Relaxed structures from a DFT study of these cases:
- the reaction O-H* + Hf(NEtMe)4 → O-Hf(NEtMe)3* + HNEtMe (Hf(NEtMe)4 = tetrakis(ethylmethylamido)hafnium) at a full inhibitor layer of acetic acid (bound by AcOH + OH* → C2H3O2* + H2O; 3.4 per nm²), less one molecule per cell, on amorphous SiO2 with 4.1 OH per nm²
- tetrakis(ethylmethylamido)hafnium adsorbed on a full inhibitor layer of acetic acid (bound by AcOH + OH* → C2H3O2* + H2O; 3.4 per nm²), less one molecule per cell, on amorphous SiO2 with 4.1 OH per nm²
- the reaction [C2H3O2]* + Hf(NEtMe)4 → NEtMe* + [C2H3O2]Hf(NEtMe)3 (Hf(NEtMe)4 = tetrakis(ethylmethylamido)hafnium) at a full inhibitor layer of acetic acid (bound by AcOH + OH* → C2H3O2* + H2O; 3.4 per nm²), less one molecule per cell, on amorphous SiO2 with 4.1 OH per nm²
- the reaction O-H* + Hf(NEtMe)4 → O-Hf(NEtMe)3* + HNEtMe (Hf(NEtMe)4 = tetrakis(ethylmethylamido)hafnium) at a full inhibitor layer of acetic acid (bound by AcOH + OH* → C2H3O2* + H2O; 3.4 per nm²) on amorphous SiO2 with 4.1 OH per nm²
- tetrakis(ethylmethylamido)hafnium adsorbed on a full inhibitor layer of acetic acid (bound by AcOH + OH* → C2H3O2* + H2O; 3.4 per nm²) on amorphous SiO2 with 4.1 OH per nm²
- the reaction [C2H3O2]* + Hf(NEtMe)4 → NEtMe* + [C2H3O2]Hf(NEtMe)3 (Hf(NEtMe)4 = tetrakis(ethylmethylamido)hafnium) at a full inhibitor layer of acetic acid (bound by AcOH + OH* → C2H3O2* + H2O; 3.4 per nm²) on amorphous SiO2 with 4.1 OH per nm²

They can include metastable forms and reference structures, such as a clean host or a free molecule. Learned potentials proposed many of the starting structures, and made any amorphous part.

A slab (C22H54HfN4O65Si29), relaxed in r2SCAN+rVV10 with the first 34 atoms held:
175
Lattice="12.0481 0 0 -0.1842 12.0409 0 0 0 30" pbc="T T F"
H 6.495 8.504 6
H 1.397 2.37 6.221
H 5.891 4.253 6.189
H 11.44 11.547 6.236
O 0.269 11.591 6.618
O 0.771 2.226 6.933
O 8.161 3.645 7.092
H 10.633 4.226 7.212
Si 6.606 3.958 7.436
Si 6.571 8.685 7.449
Si 0.771 0.764 7.654
O 7.192 10.182 7.744
H 2.94 4.14 7.884
Si 9.444 3.98 8.027
O 5.941 2.668 8.148
O 7.549 7.546 8.092
O 5.076 8.57 8.086
O 2.237 0.405 8.21
O 6.488 5.182 8.481
O 9.145 0.083 8.704
O 11.695 0.874 8.784
O 9.067 5.368 8.81
O 3.884 10.753 8.875
O 9.703 2.679 8.951
Si 7.654 6.183 8.968
Si 7.948 10.878 9.001
Si 3.326 0.06 9.346
Si 10.2 1.178 9.301
Si 4.285 9.267 9.312
O 8.806 9.659 9.647
O 2.968 8.441 9.835
O 6.863 11.426 10.101
O 5.329 9.28 10.562
O 2.308 11.819 10.685
Si 2.998 4.295 9.331
O 2.98 5.888 9.488
O 4.473 1.164 9.659
Si 5.352 2.521 9.657
O 4.372 3.751 9.987
O 1.791 3.562 10.128
O 7.297 6.464 10.514
Si 2.835 7.029 10.593
O 6.537 2.645 10.771
O 10.337 1.101 10.907
Si 9.202 9.474 11.214
O 1.407 6.809 11.329
O 10.689 9.991 11.481
O 11.743 3.278 11.574
O 4.132 7.04 11.588
Si 1.316 3.309 11.662
O 9.003 7.962 11.735
Si 7.107 11.479 11.712
O 9.048 3.173 11.765
Si 10.464 2.366 11.926
Si 4.967 8.408 11.924
Si 7.604 2.456 11.968
Si 7.659 7.085 11.951
Si 2.002 0.292 12.135
O 7.91 0.876 12.069
O 8.194 10.371 12.092
O 1.974 1.923 12.213
O 0.31 11.819 12.291
O 6.403 7.958 12.526
O 1.753 4.578 12.596
O 5.88 11.259 12.749
Si 1.212 6.104 12.794
Si 11.437 10.607 12.773
O 3.998 9.245 12.903
O 7.958 5.916 13.016
O 2.765 11.601 13.223
O 0.265 9.368 13.324
O 10.736 1.82 13.42
O 11.74 6.085 13.392
O 7.071 2.843 13.458
O 1.956 7.206 13.745
O 10.365 11.237 13.846
H 5.708 4.671 14.019
Si 3.349 10.29 13.969
H 5.088 6.298 14.23
Si 10.252 0.684 14.442
Si 1.155 8.493 14.358
Si 5.894 11.362 14.39
Si 8.555 5.716 14.497
O 9.212 4.256 14.599
C 5.245 5.345 14.741
O 6.141 0.861 14.822
O 8.715 1.036 14.798
Si 7.353 1.914 14.77
O 9.678 6.85 14.831
Si 11.263 6.55 14.887
O 2.272 9.513 14.905
O 7.167 10.458 14.922
O 4.529 10.75 14.959
H 4.286 4.957 15.073
O 0.997 0.314 15.211
O 1.461 4.785 15.425
O 0.058 7.854 15.382
H 9.401 3.924 15.511
O 7.405 5.973 15.646
H 9.514 9.738 15.721
O 10.972 0.758 15.932
C 6.148 5.571 15.905
O 11.442 5.381 16.044
C 0.221 0.414 16.128
O 7.232 2.808 16.134
C 0.531 4.66 16.186
H 3.37 7.171 16.21
C 7.596 10.51 16.219
H 8.389 8.55 16.326
C 8.731 9.577 16.463
O 9.234 3.239 17.034
O 7.085 11.239 17.03
O 5.808 5.465 17.062
H 1.176 2.928 17.207
C 8.092 2.859 17.188
H 4.515 3.58 17.227
H 3.212 5.704 17.178
C 3.154 6.795 17.225
H 4.023 9.244 17.35
C 0.485 3.752 17.365
H 2.099 7.052 17.435
H 9.109 9.707 17.473
C 0.538 0.147 17.562
H 11.52 3.406 17.555
H 1.614 0.182 17.718
H 0 11.181 17.803
H 3.058 2.994 18.018
C 4.135 3.144 18.148
H 0.015 0.841 18.218
H 4.578 2.14 18.245
H 0.825 4.316 18.239
H 8.543 6.775 18.157
N 4.042 7.338 18.226
H 7.055 7.72 18.211
C 3.858 8.771 18.333
H 7.046 1.456 18.356
C 7.486 2.449 18.469
H 2.802 8.989 18.586
H 6.668 3.142 18.715
C 7.789 7.204 18.839
H 5.811 9.326 19.104
H 8.232 2.462 19.258
N 4.451 3.975 19.298
Hf 5.139 5.948 19.309
C 4.755 9.435 19.362
H 4.544 10.505 19.408
H 8.293 7.968 19.453
N 7.157 6.184 19.647
H 8.841 4.933 19.717
H 2.33 2.186 19.965
C 8.146 5.451 20.405
H 2.559 6.354 20.375
H 4.599 9.005 20.352
C 4.145 3.264 20.537
H 4.738 2.332 20.585
H 2.048 3.798 20.642
C 2.67 2.903 20.715
H 6.873 3.755 20.861
H 8.777 6.157 20.974
N 4.497 6.513 21.169
C 3.056 6.593 21.321
H 4.458 3.884 21.378
C 7.543 4.448 21.372
H 2.738 7.61 21.606
H 2.506 2.453 21.697
H 8.328 3.864 21.857
H 6.967 4.95 22.149
H 2.661 5.901 22.078
H 6.265 7.079 22.079
C 5.198 7.058 22.314
H 4.893 8.108 22.474
H 5.217 5.241 23.509
C 4.97 6.299 23.622
H 3.931 6.366 23.949
H 5.592 6.713 24.418

A slab (C22H54HfN4O65Si29), relaxed in r2SCAN+rVV10 with the first 34 atoms held:
175
Lattice="12.0481 0 0 -0.1842 12.0409 0 0 0 30" pbc="T T F"
H 6.495 8.504 6
H 1.397 2.37 6.221
H 5.891 4.253 6.189
H 11.44 11.547 6.236
O 0.269 11.591 6.618
O 0.771 2.226 6.933
O 8.161 3.645 7.092
H 10.633 4.226 7.212
Si 6.606 3.958 7.436
Si 6.571 8.685 7.449
Si 0.771 0.764 7.654
O 7.192 10.182 7.744
H 2.94 4.14 7.884
Si 9.444 3.98 8.027
O 5.941 2.668 8.148
O 7.549 7.546 8.092
O 5.076 8.57 8.086
O 2.237 0.405 8.21
O 6.488 5.182 8.481
O 9.145 0.083 8.704
O 11.695 0.874 8.784
O 9.067 5.368 8.81
O 3.884 10.753 8.875
O 9.703 2.679 8.951
Si 7.654 6.183 8.968
Si 7.948 10.878 9.001
Si 3.326 0.06 9.346
Si 10.2 1.178 9.301
Si 4.285 9.267 9.312
O 8.806 9.659 9.647
O 2.968 8.441 9.835
O 6.863 11.426 10.101
O 5.329 9.28 10.562
O 2.308 11.819 10.685
Si 3.006 4.3 9.329
O 2.997 5.893 9.477
O 4.469 1.165 9.661
Si 5.356 2.519 9.662
O 4.378 3.751 9.987
O 1.798 3.579 10.135
O 7.313 6.458 10.515
Si 2.841 7.026 10.589
O 6.525 2.625 10.795
O 10.341 1.108 10.904
Si 9.196 9.481 11.217
O 1.408 6.785 11.314
O 10.67 10.035 11.501
O 11.735 3.293 11.554
O 4.133 7.034 11.588
Si 1.307 3.319 11.66
O 9.025 7.965 11.729
Si 7.111 11.488 11.711
O 9.034 3.182 11.756
Si 10.454 2.383 11.912
Si 7.679 7.085 11.948
Si 4.976 8.398 11.919
Si 7.601 2.449 11.99
Si 1.996 0.297 12.128
O 7.936 0.872 12.076
O 8.176 10.361 12.096
O 1.962 1.927 12.209
O 0.308 11.834 12.349
O 6.423 7.965 12.49
O 1.745 4.57 12.62
O 5.877 11.301 12.747
Si 1.21 6.102 12.789
Si 11.411 10.624 12.806
O 3.988 9.261 12.862
O 7.988 5.921 13.011
O 0.227 9.374 13.35
O 2.727 11.615 13.254
O 10.733 1.835 13.395
O 11.746 6.075 13.404
O 7.079 2.814 13.49
O 1.953 7.225 13.717
Si 3.35 10.28 13.945
O 10.381 11.271 13.91
H 5.073 4.915 14.252
Si 1.139 8.487 14.355
Si 5.899 11.351 14.386
Si 10.306 0.742 14.484
Si 8.558 5.672 14.498
O 9.257 4.222 14.564
Si 7.391 1.922 14.823
O 6.22 0.817 14.904
O 8.771 1.074 14.881
Si 11.276 6.509 14.911
O 9.687 6.792 14.88
O 2.264 9.516 14.886
O 7.182 10.415 14.882
O 4.52 10.759 14.928
C 4.948 5.466 15.19
H 4.004 6.002 15.177
C 6.093 6.407 15.333
O 6.041 7.603 15.275
O 0.067 7.829 15.391
H 9.493 3.894 15.461
O 7.295 5.755 15.539
O 1.605 5.019 15.587
H 9.166 9.2 15.745
O 11.23 1.02 15.795
H 4.958 4.722 15.988
O 11.495 5.355 16.07
O 7.148 2.819 16.176
C 7.276 10.093 16.179
H 11.083 10.443 16.219
H 0.732 10.918 16.228
C 0.681 4.854 16.35
C 8.432 9.244 16.544
H 8.045 8.24 16.726
C 11.838 10.991 16.779
C 11.684 0.398 16.926
O 9.146 3.366 17.05
H 4.249 8.575 17.01
O 6.438 10.504 16.966
C 7.948 3.246 17.177
H 3.415 11.881 17.192
H 5.254 0.4 17.331
H 3.216 7.218 17.493
H 8.848 9.608 17.485
H 3.845 2.323 17.582
H 0.042 3.263 17.595
C 0.716 4.122 17.639
H 9.017 11.929 17.585
H 7.587 0.559 17.834
H 5.563 6.561 17.785
H -0.068 10.551 17.763
C 4.34 0.244 17.907
O 11.854 1.039 17.923
H 1.726 3.785 17.853
C 3.931 7.962 17.856
H 6.484 4.378 18.197
C 8.484 0.223 18.363
C 3.833 1.6 18.403
C 7.185 3.568 18.412
H 0.347 4.77 18.436
C 5.122 7.278 18.503
H 3.413 8.607 18.568
H 6.596 2.702 18.717
H 7.753 6.845 18.658
H 8.942 1.101 18.834
H 2.81 1.54 18.777
N 6.142 8.198 18.945
N 4.417 11.314 18.953
H 2.376 10.781 19.117
H 4.464 1.978 19.212
H 7.866 3.869 19.203
H 4.777 6.653 19.349
Hf 6.138 10.233 19.316
N 7.971 11.222 19.303
C 7.298 7.48 19.439
H 9.91 10.406 19.531
H 8.075 8.167 19.79
C 3.233 11.062 19.754
C 9.1 10.85 20.143
H 10.44 0.653 20.348
H 7.047 6.817 20.285
H 2.92 11.934 20.342
H 3.41 10.245 20.457
H 8.76 10.066 20.826
C 9.699 11.989 20.967
N 5.925 10.009 21.347
H 5.249 8.033 21.393
H 6.466 0.009 21.532
H 9.095 0.489 21.496
H 10.392 11.588 21.709
C 5.426 8.865 22.076
C 5.982 11.208 22.17
H 4.974 11.453 22.55
H 4.47 9.094 22.58
H 6.116 8.512 22.856
H 7.944 10.847 23.02
C 6.943 11.124 23.355
H 7.19 0.045 23.867
H 6.613 10.383 24.085

A slab (C22H54HfN4O65Si29), relaxed in r2SCAN+rVV10 with the first 34 atoms held:
175
Lattice="12.0481 0 0 -0.1842 12.0409 0 0 0 30" pbc="T T F"
H 6.495 8.504 6
H 1.397 2.37 6.221
H 5.891 4.253 6.189
H 11.44 11.547 6.236
O 0.269 11.591 6.618
O 0.771 2.226 6.933
O 8.161 3.645 7.092
H 10.633 4.226 7.212
Si 6.606 3.958 7.436
Si 6.571 8.685 7.449
Si 0.771 0.764 7.654
O 7.192 10.182 7.744
H 2.94 4.14 7.884
Si 9.444 3.98 8.027
O 5.941 2.668 8.148
O 7.549 7.546 8.092
O 5.076 8.57 8.086
O 2.237 0.405 8.21
O 6.488 5.182 8.481
O 9.145 0.083 8.704
O 11.695 0.874 8.784
O 9.067 5.368 8.81
O 3.884 10.753 8.875
O 9.703 2.679 8.951
Si 7.654 6.183 8.968
Si 7.948 10.878 9.001
Si 3.326 0.06 9.346
Si 10.2 1.178 9.301
Si 4.285 9.267 9.312
O 8.806 9.659 9.647
O 2.968 8.441 9.835
O 6.863 11.426 10.101
O 5.329 9.28 10.562
O 2.308 11.819 10.685
Si 2.996 4.295 9.331
O 2.977 5.888 9.49
O 4.473 1.165 9.66
Si 5.352 2.522 9.659
O 4.371 3.751 9.986
O 1.789 3.562 10.129
O 7.302 6.461 10.517
Si 2.834 7.029 10.595
O 6.534 2.653 10.777
O 10.337 1.1 10.907
Si 9.203 9.473 11.213
O 1.408 6.808 11.334
O 10.695 9.981 11.472
O 11.74 3.279 11.574
O 4.133 7.041 11.588
Si 1.313 3.308 11.661
O 9.003 7.963 11.738
Si 7.11 11.481 11.712
O 9.05 3.172 11.769
Si 10.465 2.363 11.928
Si 4.967 8.41 11.923
Si 7.603 2.46 11.972
Si 7.66 7.085 11.955
Si 1.999 0.291 12.132
O 7.908 0.879 12.061
O 8.201 10.375 12.091
O 1.969 1.922 12.213
O 0.31 11.811 12.285
O 6.404 7.961 12.524
O 1.752 4.574 12.598
Si 1.213 6.1 12.798
Si 11.444 10.593 12.765
O 5.888 11.26 12.755
O 4 9.247 12.903
O 7.954 5.925 13.03
O 2.763 11.603 13.22
O 0.276 9.355 13.31
O 10.748 1.806 13.416
O 11.742 6.082 13.399
O 7.077 2.84 13.468
O 1.963 7.199 13.75
O 10.375 11.214 13.842
H 5.636 4.677 14.026
Si 3.347 10.293 13.964
H 5.183 6.367 14.12
Si 10.263 0.662 14.431
Si 1.158 8.486 14.356
Si 5.894 11.367 14.395
Si 8.556 5.7 14.506
O 9.233 4.249 14.574
C 5.222 5.437 14.691
O 6.146 0.865 14.832
O 8.72 1.002 14.764
Si 7.373 1.901 14.772
Si 11.267 6.538 14.897
O 9.679 6.829 14.858
O 2.273 9.511 14.902
O 7.144 10.442 14.945
H 4.219 5.165 15.01
O 4.523 10.762 14.955
O 1.007 0.302 15.202
O 1.501 4.824 15.431
O 0.058 7.852 15.38
H 9.455 3.885 15.468
O 7.396 5.922 15.657
H 9.352 9.397 15.664
O 10.98 0.738 15.923
C 6.103 5.636 15.875
C 0.232 0.411 16.12
O 7.312 2.78 16.15
O 11.471 5.374 16.057
C 0.587 4.698 16.212
C 7.624 10.517 16.221
H 3.248 7.469 16.521
C 8.647 9.469 16.492
H 8.145 8.499 16.567
O 9.377 3.126 16.946
O 5.704 5.594 17.019
O 7.233 11.344 17.005
H 4.102 3.746 17.093
C 8.231 2.787 17.159
H 3.009 5.862 17.192
H 3.694 9.663 17.168
H 1.397 3.112 17.353
C 0.592 3.838 17.426
C 2.966 6.925 17.437
H 9.153 9.681 17.429
C 0.556 0.172 17.558
H 4.959 2.289 17.617
H 11.668 3.364 17.56
H 1.911 7.175 17.648
H 1.633 0.207 17.706
H 0.013 11.215 17.825
C 4.279 3.091 17.948
H 5.285 9.453 17.911
C 4.229 9.646 18.117
H 0.039 0.884 18.2
H 3.324 2.603 18.186
H 7.979 5.144 18.216
H 0.775 4.475 18.297
H 8.854 6.657 18.268
H 7.254 1.393 18.382
C 7.67 2.4 18.464
N 3.815 7.223 18.566
H 4.152 10.643 18.559
H 6.829 3.075 18.698
C 8.3 5.935 18.898
N 4.806 3.827 19.081
C 3.674 8.581 19.057
H 8.433 2.448 19.234
Hf 5.177 5.88 19.299
H 2.607 8.793 19.255
H 10.098 4.842 19.42
H 7.907 8.528 19.416
N 7.122 6.562 19.46
C 9.267 5.342 19.924
H 5.238 1.987 20.012
H 4.182 8.65 20.025
C 7.421 7.822 20.109
H 2.745 2.374 20.269
C 4.836 2.981 20.273
H 6.504 8.294 20.47
H 8.751 4.611 20.552
H 9.684 6.109 20.579
H 2.714 6.704 20.888
C 3.479 2.81 20.951
H 5.536 3.411 20.997
H 8.084 7.714 20.98
H 3.108 3.781 21.283
N 4.702 6.173 21.283
C 3.381 6.562 21.739
H 3.554 2.152 21.82
H 6.641 5.902 21.974
H 3.414 7.507 22.307
H 2.917 5.815 22.398
C 5.653 6.127 22.386
H 5.727 7.126 22.854
H 5.221 4.108 23.076
C 5.33 5.115 23.485
H 4.407 5.364 24.01
H 6.134 5.097 24.224

A slab (C10H22O65Si29), relaxed in r2SCAN+rVV10 with the first 34 atoms held:
126
Lattice="12.0481 0 0 -0.1842 12.0409 0 0 0 27.5" pbc="T T F"
H 6.495 8.504 6
H 1.397 2.37 6.221
H 5.891 4.253 6.189
H 11.44 11.547 6.235
O 0.269 11.591 6.618
O 0.771 2.226 6.933
O 8.161 3.645 7.092
H 10.633 4.226 7.212
Si 6.606 3.958 7.436
Si 6.571 8.685 7.449
Si 0.771 0.764 7.654
O 7.192 10.182 7.743
H 2.94 4.14 7.884
Si 9.444 3.98 8.027
O 5.941 2.668 8.148
O 7.549 7.546 8.092
O 5.076 8.57 8.086
O 2.237 0.405 8.21
O 6.488 5.182 8.481
O 9.145 0.083 8.704
O 11.695 0.874 8.784
O 9.067 5.368 8.81
O 3.884 10.753 8.875
O 9.703 2.679 8.951
Si 7.654 6.183 8.968
Si 7.948 10.878 9
Si 3.326 0.06 9.347
Si 10.2 1.178 9.301
Si 4.285 9.267 9.312
O 8.806 9.659 9.647
O 2.968 8.441 9.835
O 6.863 11.426 10.101
O 5.329 9.28 10.562
O 2.308 11.819 10.685
Si 3.003 4.296 9.329
O 2.999 5.89 9.473
O 4.473 1.163 9.659
Si 5.353 2.52 9.656
O 4.373 3.748 9.989
O 1.794 3.572 10.132
O 7.306 6.457 10.519
Si 2.844 7.024 10.583
O 6.543 2.645 10.762
O 10.338 1.105 10.908
Si 9.199 9.474 11.215
O 1.412 6.785 11.307
O 10.687 9.991 11.488
O 11.745 3.281 11.573
O 4.135 7.038 11.583
Si 1.319 3.308 11.663
O 9.004 7.963 11.737
Si 7.107 11.485 11.711
O 9.048 3.178 11.766
Si 10.464 2.373 11.924
Si 4.971 8.405 11.922
Si 7.601 2.464 11.966
Si 7.663 7.079 11.959
Si 1.999 0.286 12.135
O 7.906 0.882 12.072
O 8.192 10.375 12.091
O 1.97 1.918 12.212
O 0.307 11.813 12.3
O 6.408 7.959 12.522
O 1.761 4.57 12.607
O 5.878 11.262 12.745
Si 1.223 6.1 12.78
Si 11.422 10.612 12.785
O 4.004 9.243 12.903
O 7.963 5.925 13.038
O 2.759 11.593 13.225
O 10.738 1.83 13.42
O 7.052 2.863 13.445
O 11.756 6.069 13.387
O 0.234 9.373 13.362
O 1.96 7.22 13.713
O 10.341 11.252 13.845
Si 3.352 10.284 13.967
H 5.572 4.801 14.139
H 5.132 6.486 14.339
Si 10.23 0.701 14.438
Si 1.154 8.486 14.358
Si 5.889 11.377 14.383
Si 8.541 5.728 14.531
O 9.175 4.25 14.626
O 6.127 0.877 14.806
O 8.699 1.074 14.793
Si 7.331 1.941 14.761
O 9.707 6.829 14.844
C 5.196 5.529 14.861
Si 11.285 6.518 14.886
O 2.279 9.5 14.905
O 7.16 10.478 14.93
O 4.529 10.755 14.957
O 0.976 0.284 15.227
H 4.212 5.236 15.216
O 0.089 7.813 15.396
H 9.385 3.922 15.528
O 1.553 4.887 15.481
O 7.422 6.026 15.68
H 9.412 9.53 15.679
O 10.95 0.763 15.931
O 11.47 5.318 16.016
C 6.14 5.66 16.01
C 0.186 0.381 16.132
O 7.155 2.829 16.124
C 0.592 4.654 16.173
C 7.615 10.542 16.215
H 8.212 8.528 16.466
C 8.669 9.521 16.477
O 7.183 11.337 17.01
O 9.143 3.202 17.089
H 1.373 2.968 17.193
C 7.96 2.962 17.204
O 5.862 5.519 17.167
H 11.624 3.127 17.257
C 0.531 3.651 17.274
H 9.125 9.701 17.446
C 0.473 0.068 17.564
H 1.546 0.065 17.735
H -0.103 11.109 17.774
H 12.009 0.762 18.228
H 0.59 4.183 18.227
H 6.796 1.811 18.525
C 7.226 2.814 18.485
H 6.405 3.532 18.495
H 7.894 2.98 19.324

A slab (C10H22O65Si29), relaxed in r2SCAN+rVV10 with the first 34 atoms held:
126
Lattice="12.0481 0 0 -0.1842 12.0409 0 0 0 27.5" pbc="T T F"
H 6.495 8.504 6
H 1.397 2.37 6.221
H 5.891 4.253 6.189
H 11.44 11.547 6.235
O 0.269 11.591 6.618
O 0.771 2.226 6.933
O 8.161 3.645 7.092
H 10.633 4.226 7.212
Si 6.606 3.958 7.436
Si 6.571 8.685 7.449
Si 0.771 0.764 7.654
O 7.192 10.182 7.743
H 2.94 4.14 7.884
Si 9.444 3.98 8.027
O 5.941 2.668 8.148
O 7.549 7.546 8.092
O 5.076 8.57 8.086
O 2.237 0.405 8.21
O 6.488 5.182 8.481
O 9.145 0.083 8.704
O 11.695 0.874 8.784
O 9.067 5.368 8.81
O 3.884 10.753 8.875
O 9.703 2.679 8.951
Si 7.654 6.183 8.968
Si 7.948 10.878 9
Si 3.326 0.06 9.347
Si 10.2 1.178 9.301
Si 4.285 9.267 9.312
O 8.806 9.659 9.647
O 2.968 8.441 9.835
O 6.863 11.426 10.101
O 5.329 9.28 10.562
O 2.308 11.819 10.685
Si 3.003 4.295 9.33
O 2.994 5.889 9.477
O 4.472 1.164 9.658
Si 5.353 2.52 9.656
O 4.376 3.75 9.988
O 1.796 3.566 10.131
O 7.306 6.457 10.519
Si 2.841 7.025 10.585
O 6.543 2.643 10.762
O 10.337 1.103 10.908
Si 9.199 9.472 11.215
O 1.408 6.791 11.309
O 10.687 9.988 11.485
O 11.745 3.28 11.571
O 4.134 7.038 11.584
Si 1.318 3.307 11.663
O 9.004 7.961 11.737
Si 7.107 11.484 11.712
O 9.049 3.176 11.763
Si 10.465 2.371 11.924
Si 4.971 8.405 11.923
Si 7.602 2.463 11.966
Si 7.664 7.077 11.96
Si 1.997 0.286 12.135
O 7.907 0.881 12.072
O 8.192 10.373 12.09
O 1.97 1.917 12.214
O 0.305 11.814 12.293
O 6.408 7.958 12.522
O 1.758 4.572 12.603
O 5.878 11.262 12.746
Si 1.219 6.102 12.781
Si 11.424 10.611 12.781
O 4.005 9.243 12.905
O 7.964 5.921 13.035
O 2.756 11.591 13.224
O 10.739 1.828 13.42
O 7.054 2.862 13.446
O 11.751 6.071 13.386
O 0.241 9.375 13.355
O 1.958 7.221 13.714
O 10.343 11.249 13.84
Si 3.35 10.283 13.969
H 5.598 4.829 14.072
H 5.077 6.483 14.346
Si 10.232 0.696 14.436
Si 1.152 8.487 14.357
Si 5.889 11.376 14.385
Si 8.539 5.715 14.529
O 9.188 4.244 14.613
O 6.129 0.877 14.807
O 8.701 1.069 14.79
Si 7.335 1.939 14.761
C 5.189 5.507 14.825
Si 11.279 6.518 14.886
O 9.699 6.822 14.851
O 2.278 9.5 14.906
O 7.16 10.477 14.931
O 4.527 10.758 14.958
O 0.973 0.272 15.223
H 4.217 5.158 15.167
O 0.079 7.819 15.39
H 9.396 3.906 15.513
O 1.566 4.915 15.476
O 7.411 5.992 15.675
H 9.438 9.576 15.706
O 10.95 0.754 15.929
O 11.478 5.318 16.015
C 6.121 5.638 15.985
C 0.187 0.371 16.131
O 7.166 2.83 16.124
C 0.61 4.671 16.171
C 7.607 10.538 16.221
H 8.238 8.527 16.427
C 8.672 9.528 16.482
O 7.163 11.325 17.016
O 9.164 3.197 17.07
O 5.821 5.509 17.137
C 7.981 2.967 17.196
H 11.712 3.056 17.169
H 1.467 3.065 17.259
C 0.561 3.667 17.271
H 9.1 9.688 17.469
C 0.475 0.069 17.564
H 1.548 0.002 17.722
H -0.168 11.147 17.803
H 0.02 0.812 18.217
H 0.477 4.192 18.225
H 6.818 1.835 18.535
C 7.255 2.835 18.483
H 6.438 3.559 18.489
H 7.93 3.005 19.317
